Relaxed crystal structures

Ca2LaRuO6 (P21), relaxed in r2SCAN:
{"group": "P2_1", "cell": {"a": 5.615, "b": 5.849, "c": 8.064, "beta": 90.09}, "sites": [["La", "2a", 0.7359, 0.055, -0.0011], ["Ca", "2a", 0.767, 0.944, 0.5053], ["Ca", "2a", 0.751, 0.4997, 0.7367], ["Ru", "2a", 0.2524, 0.0013, 0.7443], ["O", "2a", 0.8504, 0.4636, 0.0171], ["O", "2a", 0.6307, 0.5567, 0.4742], ["O", "2a", 0.4346, 0.2758, 0.8167], ["O", "2a", 0.0824, 0.7207, 0.6872], ["O", "2a", 0.9688, 0.1786, 0.7004], ["O", "2a", 0.5335, 0.8151, 0.8021]]}

Ca2LaRuO6 (Cmc21), relaxed in r2SCAN:
{"group": "Cmc2_1", "cell": {"a": 9.012, "b": 11.719, "c": 5.701}, "sites": [["La", "4a", 0, 0.1, 0.25], ["Ca", "8b", 0.3051, 0.0932, 0.7287], ["Ru", "4a", 0.5, 0.194, 0.1947], ["O", "8b", 0.159, 0.0083, -0.0147], ["O", "8b", 0.3443, 0.2517, 0.0257], ["O", "4a", 0.5, 0.1956, 0.51], ["O", "4a", 0.5, 0.0473, 0.0637]]}

Ca2AcRuO6 (P21), relaxed in r2SCAN:
{"group": "P2_1", "cell": {"a": 5.7, "b": 5.869, "c": 8.129, "beta": 90.09}, "sites": [["Ac", "2a", 0.7394, 0.049, 0.0011], ["Ca", "2a", 0.7646, 0.9493, 0.5054], ["Ca", "2a", 0.7532, 0.5016, 0.734], ["Ru", "2a", 0.257, 0.0048, 0.7407], ["O", "2a", 0.8313, 0.4791, 0.0179], ["O", "2a", 0.6321, 0.5565, 0.4767], ["O", "2a", 0.4438, 0.2745, 0.8062], ["O", "2a", 0.079, 0.7266, 0.6896], ["O", "2a", 0.978, 0.1861, 0.6994], ["O", "2a", 0.5305, 0.8131, 0.7932]]}

Ca2YRuO6 (Cmc21), relaxed in r2SCAN:
{"group": "Cmc2_1", "cell": {"a": 9.042, "b": 11.013, "c": 5.548}, "sites": [["Y", "4a", 0, 0.0904, 0.25], ["Ca", "8b", 0.2891, 0.1128, 0.7535], ["Ru", "4a", 0.5, 0.1373, 0.256], ["O", "8b", 0.1529, -0.0014, 0.0002], ["O", "8b", 0.3532, 0.2238, 0.106], ["O", "4a", 0.5, 0.2213, 0.5507], ["O", "4a", 0.5, 0.0147, -0.0424]]}

LuMg2RuO6 (R3), relaxed in r2SCAN:
{"group": "R3", "cell": {"a": 5.248, "c": 13.932}, "sites": [["Ru", "3a", 0, 0, 0.157], ["Lu", "3a", 0, 0, 0.3677], ["Mg", "3a", 0, 0, 0.6446], ["Mg", "3a", 0, 0, 0.8557], ["O", "9b", 0.2878, -0.0146, 0.2451], ["O", "9b", 0.3412, 0.2817, 0.0842]]}

LaMg2RuO6 (P21), relaxed in r2SCAN:
{"group": "P2_1", "cell": {"a": 5.374, "b": 5.466, "c": 7.768, "beta": 89.76}, "sites": [["La", "2a", 0.7362, 0.04, 0], ["Mg", "2a", 0.7426, 0.9565, 0.506], ["Mg", "2a", 0.7567, 0.495, 0.7286], ["Ru", "2a", 0.2539, -0.0039, 0.7332], ["O", "2a", 0.8275, 0.4822, 0.0091], ["O", "2a", 0.6264, 0.566, 0.4927], ["O", "2a", 0.4523, 0.2824, 0.7963], ["O", "2a", 0.0838, 0.6856, 0.6829], ["O", "2a", 0.9448, 0.1688, 0.689], ["O", "2a", 0.5459, 0.7981, 0.7868]]}
